Relaxed structures from a DFT study of the reaction C5H5* → C5H4* + H* (ligand's decomposition on a metal; following CpH → C5H5* + H) on bare Ru(0001)

They can include metastable forms and reference structures, such as a clean host or a free molecule. Learned potentials proposed many of the starting structures, and made any amorphous part.

A slab (C5H5Ru64), relaxed in r2SCAN+rVV10 with the first 32 atoms held:
74
Lattice="10.788 0 0 -5.394 9.3427 0 0 0 22.5" pbc="T T F"
Ru 0 1.557 6
Ru 2.697 1.557 6
Ru 5.394 1.557 6
Ru 8.091 1.557 6
Ru -1.348 3.893 6
Ru 1.349 3.893 6
Ru 4.046 3.893 6
Ru 6.743 3.893 6
Ru -2.697 6.229 6
Ru 0 6.229 6
Ru 2.697 6.229 6
Ru 5.394 6.229 6
Ru -4.045 8.564 6
Ru -1.348 8.564 6
Ru 1.349 8.564 6
Ru 4.046 8.564 6
Ru 1.349 0.779 8.126
Ru 4.045 0.779 8.126
Ru 6.743 0.779 8.126
Ru 9.44 0.779 8.126
Ru 0 3.114 8.126
Ru 2.697 3.114 8.126
Ru 5.394 3.114 8.126
Ru 8.091 3.114 8.126
Ru -1.348 5.45 8.126
Ru 1.349 5.45 8.126
Ru 4.046 5.45 8.126
Ru 6.743 5.45 8.126
Ru -2.697 7.786 8.126
Ru 0 7.786 8.126
Ru 2.697 7.786 8.126
Ru 5.394 7.786 8.126
Ru 2.7 1.557 10.243
Ru 5.389 1.56 10.248
Ru 8.091 1.56 10.245
Ru -1.358 3.898 10.246
Ru 1.352 3.893 10.236
Ru 4.044 3.889 10.247
Ru -0.008 6.235 10.244
Ru 1.346 8.563 10.246
Ru -0.002 1.56 10.251
Ru 6.739 3.89 10.262
Ru -2.704 6.232 10.263
Ru 2.692 6.228 10.251
Ru 5.395 6.231 10.264
Ru -4.048 8.563 10.264
Ru -1.348 8.568 10.261
Ru 4.04 8.567 10.263
Ru 1.357 0.747 12.291
Ru 4.062 0.765 12.298
Ru 6.743 0.779 12.307
Ru 9.423 0.763 12.296
Ru -0.015 3.1 12.317
Ru 5.411 3.108 12.298
Ru 8.053 3.106 12.297
Ru 6.744 5.444 12.306
Ru -1.388 5.476 12.305
Ru 1.356 5.467 12.331
Ru 4.076 5.461 12.288
Ru -2.692 7.787 12.306
Ru -0.01 7.821 12.297
Ru 2.7 7.805 12.297
Ru 5.386 7.792 12.303
Ru 2.698 3.114 12.394
C 0.352 3.098 14.447
C 0.274 4.542 14.401
C 1.778 2.758 14.505
C 2.537 3.965 14.514
C 1.603 5.1 14.461
H -0.62 5.098 14.677
H 2.142 1.809 14.878
H -0.409 2.489 14.92
H 3.539 4.046 14.915
H 1.815 6.052 14.933

A slab (C5H5Ru64), relaxed in r2SCAN+rVV10 with the first 32 atoms held:
74
Lattice="10.788 0 0 -5.394 9.3427 0 0 0 22.5" pbc="T T F"
Ru 0 1.557 6
Ru 2.697 1.557 6
Ru 5.394 1.557 6
Ru 8.091 1.557 6
Ru -1.348 3.893 6
Ru 1.349 3.893 6
Ru 4.046 3.893 6
Ru 6.743 3.893 6
Ru -2.697 6.229 6
Ru 0 6.229 6
Ru 2.697 6.229 6
Ru 5.394 6.229 6
Ru -4.045 8.564 6
Ru -1.348 8.564 6
Ru 1.349 8.564 6
Ru 4.046 8.564 6
Ru 1.349 0.779 8.126
Ru 4.045 0.779 8.126
Ru 6.743 0.779 8.126
Ru 9.44 0.779 8.126
Ru 0 3.114 8.126
Ru 2.697 3.114 8.126
Ru 5.394 3.114 8.126
Ru 8.091 3.114 8.126
Ru -1.348 5.45 8.126
Ru 1.349 5.45 8.126
Ru 4.046 5.45 8.126
Ru 6.743 5.45 8.126
Ru -2.697 7.786 8.126
Ru 0 7.786 8.126
Ru 2.697 7.786 8.126
Ru 5.394 7.786 8.126
Ru 8.088 1.558 10.249
Ru 1.346 3.893 10.25
Ru 4.049 3.889 10.228
Ru 2.694 6.234 10.234
Ru 5.397 6.233 10.244
Ru -0.004 1.56 10.257
Ru 2.694 1.555 10.254
Ru 5.391 1.558 10.251
Ru -1.35 3.892 10.257
Ru 6.738 3.89 10.254
Ru -2.7 6.223 10.259
Ru -0.006 6.231 10.254
Ru -4.055 8.569 10.261
Ru -1.349 8.567 10.257
Ru 1.346 8.564 10.253
Ru 4.039 8.566 10.256
Ru 4.05 0.748 12.295
Ru 1.334 0.755 12.297
Ru 6.735 0.781 12.303
Ru 9.429 0.776 12.304
Ru -0.027 3.104 12.296
Ru 5.418 3.097 12.299
Ru 8.077 3.114 12.305
Ru -1.383 5.457 12.296
Ru 4.044 5.455 12.31
Ru 6.76 5.451 12.295
Ru -2.705 7.786 12.301
Ru -0.029 7.812 12.295
Ru 2.69 7.817 12.298
Ru 5.4 7.806 12.296
Ru 2.684 3.1 12.362
Ru 1.321 5.457 12.378
C 3.551 3.864 14.44
C 3.651 5.319 14.426
C 2.172 3.477 14.481
C 1.37 4.715 14.49
C 2.274 5.822 14.459
H 4.365 3.222 14.761
H 2.022 6.816 14.812
H 1.827 2.552 14.925
H 0.375 4.764 14.915
H 4.455 5.834 14.941

A slab (C5H5Ru64), relaxed in r2SCAN+rVV10 with the first 32 atoms held:
74
Lattice="10.788 0 0 -5.394 9.3427 0 0 0 22.5" pbc="T T F"
Ru 0 1.557 6
Ru 2.697 1.557 6
Ru 5.394 1.557 6
Ru 8.091 1.557 6
Ru -1.348 3.893 6
Ru 1.348 3.893 6
Ru 4.045 3.893 6
Ru 6.743 3.893 6
Ru -2.697 6.228 6
Ru 0 6.228 6
Ru 2.697 6.228 6
Ru 5.394 6.228 6
Ru -4.045 8.564 6
Ru -1.348 8.564 6
Ru 1.348 8.564 6
Ru 4.045 8.564 6
Ru 1.348 0.779 8.126
Ru 4.045 0.779 8.126
Ru 6.743 0.779 8.126
Ru 9.44 0.779 8.126
Ru 0 3.114 8.126
Ru 2.697 3.114 8.126
Ru 5.394 3.114 8.126
Ru 8.091 3.114 8.126
Ru -1.348 5.45 8.126
Ru 1.348 5.45 8.126
Ru 4.045 5.45 8.126
Ru 6.743 5.45 8.126
Ru -2.697 7.786 8.126
Ru 0 7.786 8.126
Ru 2.697 7.786 8.126
Ru 5.394 7.786 8.126
Ru 8.09 1.554 10.248
Ru -1.348 3.895 10.246
Ru 1.346 3.886 10.244
Ru 4.044 3.886 10.245
Ru 6.738 3.895 10.246
Ru 2.696 6.233 10.236
Ru 1.348 8.57 10.245
Ru 4.041 8.57 10.244
Ru -0.006 1.559 10.262
Ru 2.694 1.552 10.264
Ru 5.396 1.56 10.261
Ru -2.699 6.227 10.262
Ru 0 6.229 10.252
Ru 5.389 6.227 10.251
Ru -4.046 8.568 10.264
Ru -1.352 8.567 10.264
Ru 1.343 0.788 12.307
Ru 4.045 0.788 12.306
Ru 6.737 0.805 12.299
Ru 9.438 0.803 12.299
Ru -0.028 3.093 12.297
Ru 2.693 3.074 12.306
Ru 5.417 3.092 12.297
Ru 8.087 3.119 12.307
Ru -1.373 5.449 12.296
Ru 6.761 5.449 12.296
Ru 1.325 5.453 12.323
Ru 4.06 5.453 12.324
Ru -2.701 7.781 12.303
Ru -0.027 7.813 12.29
Ru 5.414 7.813 12.289
Ru 2.692 7.794 12.393
C 2.7 4.98 14.4
C 1.517 5.809 14.45
C 3.878 5.814 14.455
C 1.984 7.201 14.511
C 3.408 7.204 14.513
H 2.702 3.927 14.677
H 0.6 5.483 14.925
H 4.801 5.491 14.921
H 1.376 8.009 14.897
H 4.013 8.015 14.898

A slab (C5H5Ru64), relaxed in r2SCAN+rVV10 with the first 32 atoms held:
74
Lattice="10.788 0 0 -5.394 9.3427 0 0 0 22.5" pbc="T T F"
Ru 0 1.557 6
Ru 2.697 1.557 6
Ru 5.394 1.557 6
Ru 8.091 1.557 6
Ru -1.348 3.893 6
Ru 1.349 3.893 6
Ru 4.046 3.893 6
Ru 6.743 3.893 6
Ru -2.697 6.229 6
Ru 0 6.229 6
Ru 2.697 6.229 6
Ru 5.394 6.229 6
Ru -4.045 8.564 6
Ru -1.348 8.564 6
Ru 1.349 8.564 6
Ru 4.046 8.564 6
Ru 1.349 0.779 8.126
Ru 4.045 0.779 8.126
Ru 6.743 0.779 8.126
Ru 9.44 0.779 8.126
Ru 0 3.114 8.126
Ru 2.697 3.114 8.126
Ru 5.394 3.114 8.126
Ru 8.091 3.114 8.126
Ru -1.348 5.45 8.126
Ru 1.349 5.45 8.126
Ru 4.046 5.45 8.126
Ru 6.743 5.45 8.126
Ru -2.697 7.786 8.126
Ru 0 7.786 8.126
Ru 2.697 7.786 8.126
Ru 5.394 7.786 8.126
Ru 2.693 1.554 10.25
Ru 8.089 1.558 10.249
Ru 1.345 3.892 10.244
Ru 4.053 3.889 10.224
Ru 2.695 6.231 10.244
Ru 5.394 6.233 10.25
Ru -0.005 1.561 10.257
Ru 5.393 1.56 10.251
Ru -1.35 3.894 10.256
Ru 6.739 3.893 10.251
Ru -2.701 6.226 10.257
Ru -0.006 6.231 10.254
Ru -4.056 8.57 10.261
Ru -1.348 8.569 10.257
Ru 1.346 8.564 10.255
Ru 4.039 8.566 10.257
Ru 1.334 0.76 12.297
Ru 4.05 0.756 12.295
Ru 6.733 0.788 12.304
Ru 9.431 0.783 12.304
Ru -0.029 3.106 12.297
Ru 2.686 3.11 12.331
Ru 5.423 3.097 12.3
Ru 8.077 3.116 12.304
Ru -1.386 5.46 12.295
Ru 4.043 5.46 12.331
Ru 6.765 5.457 12.295
Ru -2.705 7.791 12.301
Ru -0.027 7.812 12.295
Ru 2.689 7.815 12.297
Ru 5.403 7.807 12.297
Ru 1.32 5.465 12.387
C 2.378 3.489 14.446
C 3.689 4.098 14.414
C 3.559 5.537 14.449
C 1.404 4.593 14.486
C 2.118 5.828 14.489
H 4.593 3.576 14.715
H 2.197 2.539 14.935
H 0.401 4.475 14.879
H 4.293 6.171 14.931
H 1.717 6.755 14.881

A slab (C5H5Ru64), relaxed in r2SCAN+rVV10 with the first 32 atoms held:
74
Lattice="10.788 0 0 -5.394 9.3427 0 0 0 22.5" pbc="T T F"
Ru 0 1.557 6
Ru 2.697 1.557 6
Ru 5.394 1.557 6
Ru 8.091 1.557 6
Ru -1.348 3.893 6
Ru 1.349 3.893 6
Ru 4.046 3.893 6
Ru 6.743 3.893 6
Ru -2.697 6.229 6
Ru 0 6.229 6
Ru 2.697 6.229 6
Ru 5.394 6.229 6
Ru -4.045 8.564 6
Ru -1.348 8.564 6
Ru 1.349 8.564 6
Ru 4.046 8.564 6
Ru 1.349 0.779 8.126
Ru 4.045 0.779 8.126
Ru 6.743 0.779 8.126
Ru 9.44 0.779 8.126
Ru 0 3.114 8.126
Ru 2.697 3.114 8.126
Ru 5.394 3.114 8.126
Ru 8.091 3.114 8.126
Ru -1.348 5.45 8.126
Ru 1.349 5.45 8.126
Ru 4.046 5.45 8.126
Ru 6.743 5.45 8.126
Ru -2.697 7.786 8.126
Ru 0 7.786 8.126
Ru 2.697 7.786 8.126
Ru 5.394 7.786 8.126
Ru 2.687 1.546 10.239
Ru 1.325 3.882 10.205
Ru 4.066 3.901 10.24
Ru -0.017 6.23 10.239
Ru 2.711 6.244 10.24
Ru 1.349 8.567 10.25
Ru -0.012 1.567 10.258
Ru 5.395 1.56 10.25
Ru 8.095 1.561 10.256
Ru -1.348 3.881 10.258
Ru 6.745 3.897 10.258
Ru -2.707 6.234 10.257
Ru 5.381 6.223 10.272
Ru -4.049 8.557 10.258
Ru -1.343 8.571 10.256
Ru 4.048 8.567 10.258
Ru 2.714 3.103 12.245
Ru 1.344 5.476 12.245
Ru 1.345 0.731 12.294
Ru 4.051 0.758 12.287
Ru 6.73 0.776 12.306
Ru 9.44 0.774 12.33
Ru 5.436 3.103 12.294
Ru 8.084 3.125 12.33
Ru -1.395 5.477 12.294
Ru 6.752 5.455 12.304
Ru -2.69 7.795 12.3
Ru -0.019 7.807 12.286
Ru 2.706 7.831 12.293
Ru 5.401 7.796 12.303
Ru 4.017 5.437 12.435
Ru 0.023 3.131 12.502
H -1.329 2.348 13.44
C 1.311 3.879 13.992
C 2.614 3.27 14.334
C 1.447 5.309 14.337
C 3.564 4.354 14.595
C 2.862 5.579 14.599
H 2.71 2.291 14.79
H 0.651 5.893 14.784
H 4.541 4.213 15.038
H 3.235 6.492 15.046

A slab (C5H5Ru64), relaxed in r2SCAN+rVV10 with the first 32 atoms held:
74
Lattice="10.788 0 0 -5.394 9.3427 0 0 0 22.5" pbc="T T F"
Ru 0 1.557 6
Ru 2.697 1.557 6
Ru 5.394 1.557 6
Ru 8.091 1.557 6
Ru -1.348 3.893 6
Ru 1.349 3.893 6
Ru 4.046 3.893 6
Ru 6.743 3.893 6
Ru -2.697 6.229 6
Ru 0 6.229 6
Ru 2.697 6.229 6
Ru 5.394 6.229 6
Ru -4.045 8.564 6
Ru -1.348 8.564 6
Ru 1.349 8.564 6
Ru 4.046 8.564 6
Ru 1.349 0.779 8.126
Ru 4.045 0.779 8.126
Ru 6.743 0.779 8.126
Ru 9.44 0.779 8.126
Ru 0 3.114 8.126
Ru 2.697 3.114 8.126
Ru 5.394 3.114 8.126
Ru 8.091 3.114 8.126
Ru -1.348 5.45 8.126
Ru 1.349 5.45 8.126
Ru 4.046 5.45 8.126
Ru 6.743 5.45 8.126
Ru -2.697 7.786 8.126
Ru 0 7.786 8.126
Ru 2.697 7.786 8.126
Ru 5.394 7.786 8.126
Ru 2.694 1.548 10.233
Ru 8.091 1.562 10.249
Ru -1.35 3.882 10.25
Ru 1.323 3.879 10.214
Ru 4.067 3.901 10.236
Ru -0.018 6.231 10.238
Ru 2.711 6.244 10.235
Ru 1.35 8.568 10.249
Ru -0.012 1.568 10.259
Ru 5.395 1.56 10.256
Ru 6.747 3.895 10.266
Ru -2.71 6.234 10.257
Ru 5.381 6.218 10.264
Ru -4.05 8.559 10.266
Ru -1.344 8.57 10.256
Ru 4.048 8.571 10.269
Ru 2.712 3.097 12.244
Ru 1.342 5.48 12.239
Ru 1.353 0.742 12.309
Ru 4.05 0.752 12.289
Ru 6.741 0.777 12.306
Ru 9.427 0.805 12.336
Ru 5.435 3.107 12.298
Ru 8.112 3.114 12.312
Ru -1.397 5.464 12.29
Ru 6.749 5.454 12.305
Ru -2.679 7.788 12.302
Ru -0.017 7.806 12.285
Ru 2.695 7.822 12.294
Ru 5.399 7.774 12.325
Ru 4.007 5.436 12.424
Ru -0.001 3.139 12.452
H -5.386 9.331 13.395
C 1.25 3.868 13.985
C 2.541 3.232 14.33
C 1.423 5.295 14.33
C 3.514 4.291 14.592
C 2.846 5.534 14.591
H 2.617 2.247 14.777
H 0.643 5.897 14.782
H 4.492 4.125 15.026
H 3.239 6.434 15.047

A slab (C5H5Ru64), relaxed in r2SCAN+rVV10 with the first 32 atoms held:
74
Lattice="10.788 0 0 -5.394 9.3427 0 0 0 22.5" pbc="T T F"
Ru 0 1.557 6
Ru 2.697 1.557 6
Ru 5.394 1.557 6
Ru 8.091 1.557 6
Ru -1.348 3.893 6
Ru 1.349 3.893 6
Ru 4.046 3.893 6
Ru 6.743 3.893 6
Ru -2.697 6.229 6
Ru 0 6.229 6
Ru 2.697 6.229 6
Ru 5.394 6.229 6
Ru -4.045 8.564 6
Ru -1.348 8.564 6
Ru 1.349 8.564 6
Ru 4.046 8.564 6
Ru 1.349 0.779 8.126
Ru 4.045 0.779 8.126
Ru 6.743 0.779 8.126
Ru 9.44 0.779 8.126
Ru 0 3.114 8.126
Ru 2.697 3.114 8.126
Ru 5.394 3.114 8.126
Ru 8.091 3.114 8.126
Ru -1.348 5.45 8.126
Ru 1.349 5.45 8.126
Ru 4.046 5.45 8.126
Ru 6.743 5.45 8.126
Ru -2.697 7.786 8.126
Ru 0 7.786 8.126
Ru 2.697 7.786 8.126
Ru 5.394 7.786 8.126
Ru 2.689 1.548 10.24
Ru 8.092 1.562 10.249
Ru -1.345 3.884 10.249
Ru 1.323 3.879 10.214
Ru 4.069 3.903 10.237
Ru -0.02 6.232 10.238
Ru 2.709 6.243 10.238
Ru 1.349 8.569 10.249
Ru -0.015 1.567 10.254
Ru 5.394 1.563 10.251
Ru 6.748 3.897 10.266
Ru -2.707 6.234 10.257
Ru 5.379 6.224 10.27
Ru -4.047 8.557 10.255
Ru -1.343 8.572 10.255
Ru 4.047 8.57 10.26
Ru 2.721 3.107 12.245
Ru 1.343 5.481 12.242
Ru 1.356 0.726 12.309
Ru 4.047 0.761 12.289
Ru 6.742 0.785 12.303
Ru 9.422 0.782 12.334
Ru 5.435 3.104 12.297
Ru 8.101 3.121 12.312
Ru -1.395 5.462 12.293
Ru 6.751 5.457 12.304
Ru -2.693 7.802 12.298
Ru -0.02 7.809 12.285
Ru 2.713 7.834 12.29
Ru 5.4 7.783 12.303
Ru 4.013 5.444 12.433
Ru 0.004 3.16 12.521
H -0.016 1.572 13.41
C 1.279 3.945 13.996
C 2.567 3.3 14.332
C 1.455 5.369 14.339
C 3.546 4.357 14.593
C 2.879 5.601 14.597
H 2.632 2.321 14.793
H 0.676 5.981 14.779
H 4.52 4.188 15.032
H 3.277 6.502 15.048

A slab (C5H5Ru64), relaxed in r2SCAN+rVV10 with the first 32 atoms held:
74
Lattice="10.788 0 0 -5.394 9.3427 0 0 0 22.5" pbc="T T F"
Ru 0 1.557 6
Ru 2.697 1.557 6
Ru 5.394 1.557 6
Ru 8.091 1.557 6
Ru -1.348 3.893 6
Ru 1.348 3.893 6
Ru 4.045 3.893 6
Ru 6.743 3.893 6
Ru -2.697 6.228 6
Ru 0 6.228 6
Ru 2.697 6.228 6
Ru 5.394 6.228 6
Ru -4.045 8.564 6
Ru -1.348 8.564 6
Ru 1.348 8.564 6
Ru 4.045 8.564 6
Ru 1.348 0.779 8.126
Ru 4.045 0.779 8.126
Ru 6.743 0.779 8.126
Ru 9.44 0.779 8.126
Ru 0 3.114 8.126
Ru 2.697 3.114 8.126
Ru 5.394 3.114 8.126
Ru 8.091 3.114 8.126
Ru -1.348 5.45 8.126
Ru 1.348 5.45 8.126
Ru 4.045 5.45 8.126
Ru 6.743 5.45 8.126
Ru -2.697 7.786 8.126
Ru 0 7.786 8.126
Ru 2.697 7.786 8.126
Ru 5.394 7.786 8.126
Ru 2.693 1.556 10.235
Ru -1.352 3.894 10.248
Ru 4.038 3.871 10.246
Ru -0.016 6.247 10.231
Ru 2.694 6.245 10.212
Ru 5.403 6.247 10.234
Ru 0.002 1.561 10.273
Ru 5.387 1.56 10.268
Ru 8.087 1.558 10.251
Ru 1.352 3.873 10.257
Ru 6.74 3.892 10.256
Ru -2.7 6.223 10.26
Ru -4.047 8.567 10.257
Ru -1.351 8.573 10.265
Ru 1.355 8.564 10.258
Ru 4.034 8.563 10.256
Ru 1.316 5.461 12.246
Ru 4.074 5.452 12.243
Ru 1.343 0.778 12.324
Ru 4.044 0.8 12.31
Ru 6.743 0.79 12.304
Ru 9.42 0.785 12.307
Ru -0.062 3.083 12.317
Ru 5.42 3.068 12.306
Ru 8.091 3.118 12.309
Ru -1.373 5.464 12.291
Ru 6.762 5.465 12.29
Ru -2.696 7.773 12.299
Ru -0.037 7.827 12.294
Ru 5.426 7.832 12.291
Ru 2.697 7.762 12.422
Ru 2.726 3.172 12.517
H 1.373 2.327 13.41
C 2.754 4.634 14.017
C 1.562 5.441 14.34
C 3.907 5.484 14.349
C 2.003 6.811 14.605
C 3.415 6.838 14.607
H 0.665 5.021 14.781
H 4.829 5.106 14.775
H 1.38 7.579 15.044
H 4.007 7.63 15.048
